Relaxed structures: Fm-3m CaS(100) on P4mm BaTiO3(100)

5 cells of CaS(100) on 5 of BaTiO3(100), with [03-1] along [02-1]; the film is strained by +0.5% and −1.1% in the plane and +0.4% along its normal. The learned potential PET-MAD placed the film on the substrate, for up to three pairs of terminations. DFT then relaxed up to 6 Å on each side of the interface, with the rest of the substrate held and the rest of the film rigid, and the same atoms of each slab alone.

The interface (25 Ba, 35 Ca, 75 O, 35 S and 25 Ti atoms), relaxed in r2SCAN+rVV10:
195
Lattice="-7.9523 4.0379 0 -3.9762 -8.0758 0 0 0 51.2" pbc="T T F"
Ba -3.967 -8.055 6.837
O -5.971 -6.108 6.792
Ba -7.943 -4.018 6.837
Ba -3.967 -4.018 6.837
O -9.947 -2.07 6.792
O -5.971 -2.07 6.792
O -1.995 -2.07 6.792
Ba -7.943 0.02 6.837
Ba -3.966 0.02 6.837
O -5.971 1.968 6.792
O -3.985 -6.096 8.703
Ti -5.949 -6.001 8.685
O -9.943 -4.107 8.695
O -5.966 -4.107 8.695
O -7.961 -2.058 8.703
O -3.985 -2.058 8.703
Ti -9.925 -1.964 8.685
Ti -5.949 -1.964 8.685
Ti -1.972 -1.964 8.685
O -9.943 -0.069 8.695
O -5.966 -0.069 8.695
O -1.99 -0.069 8.695
O -7.961 1.98 8.703
O -3.985 1.98 8.703
Ti -5.949 2.074 8.685
Ba -3.973 -8.062 10.742
O -5.966 -6.103 10.732
Ba -7.949 -4.024 10.742
Ba -3.973 -4.024 10.742
O -9.943 -2.065 10.732
O -5.966 -2.065 10.732
O -1.99 -2.065 10.732
Ba -7.949 0.014 10.742
Ba -3.973 0.014 10.742
O -5.966 1.973 10.732
O -3.976 -6.101 12.703
Ti -5.964 -5.989 12.703
O -9.94 -4.123 12.703
O -5.964 -4.123 12.703
O -7.952 -2.064 12.703
O -3.976 -2.063 12.703
Ti -9.94 -1.951 12.703
Ti -5.964 -1.951 12.703
Ti -1.988 -1.951 12.703
O -9.94 -0.085 12.703
O -5.964 -0.085 12.703
O -1.988 -0.085 12.703
O -7.952 1.974 12.703
O -3.976 1.974 12.703
Ti -5.964 2.087 12.703
Ba -3.976 -8.063 14.691
O -5.964 -6.101 14.691
Ba -7.952 -4.025 14.691
Ba -3.976 -4.025 14.691
O -9.94 -2.064 14.691
O -5.964 -2.063 14.691
O -1.988 -2.063 14.691
Ba -7.952 0.013 14.691
Ba -3.976 0.013 14.691
O -5.964 1.974 14.691
O -3.976 -6.101 16.679
Ti -5.964 -5.989 16.679
O -9.94 -4.123 16.679
O -5.964 -4.123 16.679
O -7.952 -2.064 16.679
O -3.976 -2.063 16.679
Ti -9.94 -1.951 16.679
Ti -5.964 -1.951 16.679
Ti -1.988 -1.951 16.679
O -9.94 -0.085 16.679
O -5.964 -0.085 16.679
O -1.988 -0.085 16.679
O -7.952 1.974 16.679
O -3.976 1.974 16.679
Ti -5.964 2.087 16.679
Ba -3.976 -8.063 18.667
O -5.964 -6.101 18.667
Ba -7.952 -4.025 18.667
Ba -3.976 -4.025 18.667
O -9.94 -2.064 18.667
O -5.964 -2.063 18.667
O -1.988 -2.063 18.667
Ba -7.952 0.013 18.667
Ba -3.976 0.013 18.667
O -5.964 1.974 18.667
O -3.954 -6.112 20.634
Ti -6.032 -6.009 20.645
O -9.915 -4.155 20.64
O -7.889 -2.053 20.643
Ti -10.022 -1.92 20.574
O -9.934 -0.079 20.63
O -5.952 -4.159 20.672
O -3.943 -2.064 20.656
Ti -6.019 -1.907 20.662
Ti -2.074 -1.938 20.682
O -5.927 -0.082 20.666
O -1.98 -0.093 20.671
O -3.926 1.948 20.654
O -7.894 1.967 20.694
Ti -6.005 2.091 20.663
O -9.93 -2.109 22.466
Ba -7.939 -4.069 22.612
Ba -4.028 -3.98 22.644
O -5.994 -6.138 22.729
O -2.018 -2.067 22.684
O -5.924 -2.016 22.694
Ba -0.112 -0.053 22.714
Ba -7.901 0.072 22.685
O -5.829 1.96 22.716
Ba -3.979 -0.005 22.971
Ti -10.019 -1.972 24.245
O -3.903 -6.111 24.444
O -8.028 -2.098 24.43
O -9.893 -0.173 24.399
O -9.922 -3.999 24.459
Ti -5.9 -5.842 24.638
O -5.915 -4.071 24.591
Ti -6.236 -2.004 24.629
O -7.741 1.919 24.642
Ti -6.011 2.295 24.647
Ti -2.092 -2.172 24.692
O -7.763 -6.019 24.933
O -3.897 -2.251 24.877
O -1.84 -0.384 24.918
O -6.019 -0.238 24.893
S -4.852 -5.726 27.24
Ca -4.307 -2.862 27.245
Ca -1.23 -0.399 27.238
Ca -6.708 0.248 27.211
S -9.533 0.82 27.206
Ca -7.623 -5.423 27.332
S -7.08 -2.516 27.252
S -6.338 3.07 27.285
Ca -9.923 -2.126 27.459
S -3.979 -0.096 27.529
Ca -4.804 -5.735 30.147
S -4.348 -2.947 30.149
Ca -7.103 -2.505 30.144
S -9.932 -2.1 30.125
S -6.785 0.301 30.144
Ca -9.53 0.777 30.13
S -7.561 -5.305 30.175
S -1.156 -0.469 30.152
Ca -3.972 -0.094 30.19
Ca -6.361 3.094 30.154
S -4.763 -5.738 32.991
Ca -7.546 -5.334 32.991
Ca -4.365 -2.912 32.991
S -7.149 -2.508 32.991
Ca -9.932 -2.104 32.991
Ca -1.184 -0.489 32.991
S -3.968 -0.085 32.991
Ca -6.751 0.319 32.991
S -9.534 0.723 32.991
S -6.353 3.145 32.991
Ca -4.763 -5.738 35.843
S -7.546 -5.334 35.843
S -4.365 -2.912 35.843
Ca -7.149 -2.508 35.843
S -9.932 -2.104 35.843
S -1.184 -0.489 35.843
Ca -3.968 -0.085 35.843
S -6.751 0.319 35.843
Ca -9.534 0.723 35.843
Ca -6.353 3.145 35.843
S -4.763 -5.738 38.696
Ca -7.546 -5.334 38.696
Ca -4.365 -2.912 38.696
S -7.149 -2.508 38.696
Ca -9.932 -2.104 38.696
Ca -1.184 -0.489 38.696
S -3.968 -0.085 38.696
Ca -6.751 0.319 38.696
S -9.534 0.723 38.696
S -6.353 3.145 38.696
S -7.544 -5.335 41.521
S -4.363 -2.912 41.521
S -9.93 -2.105 41.521
S -1.182 -0.489 41.521
S -6.749 0.318 41.521
Ca -4.759 -5.739 41.556
Ca -7.145 -2.508 41.556
Ca -3.964 -0.086 41.556
Ca -9.531 0.722 41.556
Ca -6.35 3.145 41.556
Ca -7.541 -5.337 44.317
Ca -4.36 -2.914 44.317
Ca -9.927 -2.107 44.317
Ca -1.179 -0.491 44.317
Ca -6.745 0.316 44.317
S -4.758 -5.739 44.4
S -7.143 -2.509 44.4
S -3.962 -0.086 44.4
S -9.529 0.721 44.4
S -6.348 3.144 44.4

The strained slab of Fm-3m CaS(100) alone (35 Ca and 35 S atoms), relaxed in r2SCAN+rVV10:
70
Lattice="-7.9523 4.0379 0 -3.9762 -8.0758 0 0 0 30.24" pbc="T T F"
S -4.758 -5.736 6.562
S -7.143 -2.505 6.562
S -3.962 -0.082 6.562
S -9.529 0.725 6.562
S -6.348 3.148 6.562
Ca -7.541 -5.332 6.656
Ca -4.36 -2.909 6.656
Ca -9.927 -2.102 6.656
Ca -1.179 -0.487 6.656
Ca -6.745 0.321 6.656
Ca -4.759 -5.735 9.415
S -7.542 -5.331 9.437
S -4.361 -2.908 9.437
Ca -7.144 -2.505 9.415
S -9.928 -2.101 9.437
S -1.18 -0.486 9.437
Ca -3.963 -0.082 9.415
S -6.747 0.322 9.437
Ca -9.53 0.725 9.415
Ca -6.349 3.148 9.415
S -4.76 -5.734 12.268
Ca -7.543 -5.33 12.268
Ca -4.362 -2.908 12.268
S -7.146 -2.504 12.268
Ca -9.929 -2.1 12.268
Ca -1.181 -0.485 12.268
S -3.965 -0.081 12.268
Ca -6.748 0.323 12.268
S -9.531 0.727 12.268
S -6.35 3.149 12.268
Ca -4.76 -5.734 15.12
S -7.543 -5.33 15.12
S -4.362 -2.908 15.12
Ca -7.146 -2.504 15.12
S -9.929 -2.1 15.12
S -1.181 -0.485 15.12
Ca -3.965 -0.081 15.12
S -6.748 0.323 15.12
Ca -9.531 0.727 15.12
Ca -6.35 3.149 15.12
S -4.76 -5.734 17.973
Ca -7.543 -5.33 17.973
Ca -4.362 -2.908 17.973
S -7.146 -2.504 17.973
Ca -9.929 -2.1 17.973
Ca -1.181 -0.485 17.973
S -3.965 -0.081 17.973
Ca -6.748 0.323 17.973
S -9.531 0.727 17.973
S -6.35 3.149 17.973
Ca -4.756 -5.735 20.833
S -7.541 -5.331 20.798
S -4.36 -2.908 20.798
Ca -7.142 -2.504 20.833
S -9.927 -2.101 20.798
S -1.179 -0.486 20.798
Ca -3.961 -0.082 20.833
S -6.746 0.322 20.798
Ca -9.528 0.726 20.833
Ca -6.347 3.149 20.833
Ca -7.538 -5.333 23.594
Ca -4.357 -2.91 23.594
Ca -9.924 -2.103 23.594
Ca -1.176 -0.487 23.594
Ca -6.743 0.32 23.594
S -4.755 -5.735 23.677
S -7.14 -2.505 23.677
S -3.959 -0.082 23.677
S -9.526 0.725 23.677
S -6.345 3.148 23.677

The interface (25 Ba, 35 Ca, 75 O, 35 S and 25 Ti atoms), relaxed in r2SCAN+rVV10:
195
Lattice="-7.9523 4.0379 0 -3.9762 -8.0758 0 0 0 51.84" pbc="T T F"
O -3.88 -6.147 6.813
O -9.894 -4.188 6.835
O -5.917 -4.189 6.835
O -7.856 -2.109 6.813
O -3.88 -2.109 6.813
O -9.893 -0.151 6.835
O -5.917 -0.151 6.835
O -1.941 -0.151 6.835
O -7.856 1.929 6.813
O -3.88 1.929 6.813
Ti -6.04 -5.98 6.946
Ti -10.016 -1.942 6.946
Ti -6.04 -1.942 6.946
Ti -2.064 -1.942 6.946
Ti -6.04 2.096 6.946
Ba -7.971 -4.029 8.746
Ba -3.995 -4.029 8.746
Ba -7.971 0.009 8.746
Ba -3.995 0.009 8.746
Ba -0.019 0.009 8.746
O -5.942 -6.109 8.826
O -9.918 -2.072 8.826
O -5.942 -2.072 8.826
O -1.966 -2.072 8.826
O -5.942 1.966 8.826
O -3.928 -6.114 10.813
Ti -6.033 -5.975 10.831
O -9.921 -4.141 10.816
O -5.945 -4.141 10.816
O -7.904 -2.076 10.813
O -3.928 -2.076 10.813
Ti -10.009 -1.937 10.831
Ti -6.033 -1.937 10.831
Ti -2.057 -1.937 10.831
O -9.921 -0.103 10.816
O -5.945 -0.103 10.816
O -1.969 -0.103 10.816
O -7.904 1.962 10.813
O -3.928 1.962 10.813
Ti -6.033 2.101 10.831
Ba -3.976 -8.063 12.799
O -5.964 -6.101 12.799
Ba -7.952 -4.025 12.799
Ba -3.976 -4.025 12.799
O -9.94 -2.064 12.799
O -5.964 -2.063 12.799
O -1.988 -2.063 12.799
Ba -7.952 0.013 12.799
Ba -3.976 0.013 12.799
O -5.964 1.974 12.799
O -3.976 -6.101 14.787
Ti -5.964 -5.989 14.787
O -9.94 -4.123 14.787
O -5.964 -4.123 14.787
O -7.952 -2.064 14.787
O -3.976 -2.063 14.787
Ti -9.94 -1.951 14.787
Ti -5.964 -1.951 14.787
Ti -1.988 -1.951 14.787
O -9.94 -0.085 14.787
O -5.964 -0.085 14.787
O -1.988 -0.085 14.787
O -7.952 1.974 14.787
O -3.976 1.974 14.787
Ti -5.964 2.087 14.787
Ba -3.976 -8.063 16.775
O -5.964 -6.101 16.775
Ba -7.952 -4.025 16.775
Ba -3.976 -4.025 16.775
O -9.94 -2.064 16.775
O -5.964 -2.063 16.775
O -1.988 -2.063 16.775
Ba -7.952 0.013 16.775
Ba -3.976 0.013 16.775
O -5.964 1.974 16.775
O -3.976 -6.101 18.763
Ti -5.964 -5.989 18.763
O -9.94 -4.123 18.763
O -5.964 -4.123 18.763
O -7.952 -2.064 18.763
O -3.976 -2.063 18.763
Ti -9.94 -1.951 18.763
Ti -5.964 -1.951 18.763
Ti -1.988 -1.951 18.763
O -9.94 -0.085 18.763
O -5.964 -0.085 18.763
O -1.988 -0.085 18.763
O -7.952 1.974 18.763
O -3.976 1.974 18.763
Ti -5.964 2.087 18.763
O -5.941 -6.098 20.728
Ba -7.928 -4.06 20.738
Ba -4.001 -4.002 20.737
O -5.99 -2.07 20.727
O -1.982 -2.085 20.725
Ba -7.924 0.034 20.738
Ba -3.979 0.012 20.728
Ba -0.026 -0.018 20.735
O -5.968 1.993 20.728
O -9.939 -2.06 20.797
Ti -9.941 -2.003 22.638
O -3.977 -2.056 22.727
O -5.973 -0.063 22.748
O -1.985 -0.057 22.74
O -3.978 1.991 22.737
O -3.925 -6.106 22.843
Ti -6.007 -6.006 22.814
O -9.941 -4.063 22.842
O -5.958 -4.106 22.767
O -7.997 -2.071 22.844
Ti -5.924 -1.97 22.812
Ti -1.984 -1.932 22.805
O -9.938 -0.123 22.834
O -7.952 1.987 22.758
Ti -5.971 2.039 22.822
O -6.012 -6.115 24.658
Ba -3.95 -4.11 24.676
Ba -11.866 -4.007 24.698
Ba -7.957 -3.948 24.704
O -5.905 -2.062 24.657
O -2.003 -2.016 24.652
Ba -8.032 -0.013 24.678
Ba -3.977 0.003 24.685
O -5.96 1.92 24.657
O -9.939 -2.056 25.267
Ca -9.944 -2.05 27.495
S -4.785 -5.675 27.968
S -7.152 -2.477 27.972
S -3.98 -0.037 28.028
S -9.533 0.783 27.964
S -6.378 3.182 27.962
Ca -7.537 -5.3 28.17
Ca -4.4 -2.851 28.168
Ca -1.205 -0.467 28.175
Ca -6.753 0.391 28.173
Ca -4.728 -5.696 30.841
Ca -10.334 -4.83 30.844
Ca -7.208 -2.456 30.843
Ca -9.553 0.716 30.845
S -7.547 -5.296 30.894
S -4.388 -2.856 30.893
S -9.944 -2.057 30.872
S -1.203 -0.455 30.895
Ca -3.98 -0.038 30.903
S -6.757 0.378 30.894
S -4.775 -5.691 33.713
Ca -7.558 -5.287 33.713
Ca -4.377 -2.865 33.713
S -7.161 -2.461 33.713
Ca -9.944 -2.057 33.713
Ca -1.196 -0.442 33.713
S -3.98 -0.038 33.713
Ca -6.763 0.366 33.713
S -9.546 0.77 33.713
S -6.365 3.192 33.713
Ca -4.775 -5.691 36.566
S -7.558 -5.287 36.566
S -4.377 -2.865 36.566
Ca -7.161 -2.461 36.566
S -9.944 -2.057 36.566
S -1.196 -0.442 36.566
Ca -3.98 -0.038 36.566
S -6.763 0.366 36.566
Ca -9.546 0.77 36.566
Ca -6.365 3.192 36.566
S -4.775 -5.691 39.418
Ca -7.558 -5.287 39.418
Ca -4.377 -2.865 39.418
S -7.161 -2.461 39.418
Ca -9.944 -2.057 39.418
Ca -1.196 -0.442 39.418
S -3.98 -0.038 39.418
Ca -6.763 0.366 39.418
S -9.546 0.77 39.418
S -6.365 3.192 39.418
S -7.556 -5.288 42.243
S -4.375 -2.865 42.243
S -9.942 -2.058 42.243
S -1.194 -0.443 42.243
S -6.761 0.365 42.243
Ca -4.772 -5.692 42.278
Ca -7.157 -2.461 42.278
Ca -3.976 -0.039 42.278
Ca -9.543 0.769 42.278
Ca -6.362 3.192 42.278
Ca -7.553 -5.29 45.039
Ca -4.372 -2.867 45.039
Ca -9.939 -2.059 45.039
Ca -1.191 -0.444 45.039
Ca -6.758 0.363 45.039
S -4.77 -5.692 45.122
S -7.155 -2.462 45.122
S -3.974 -0.039 45.122
S -9.541 0.768 45.122
S -6.36 3.191 45.122
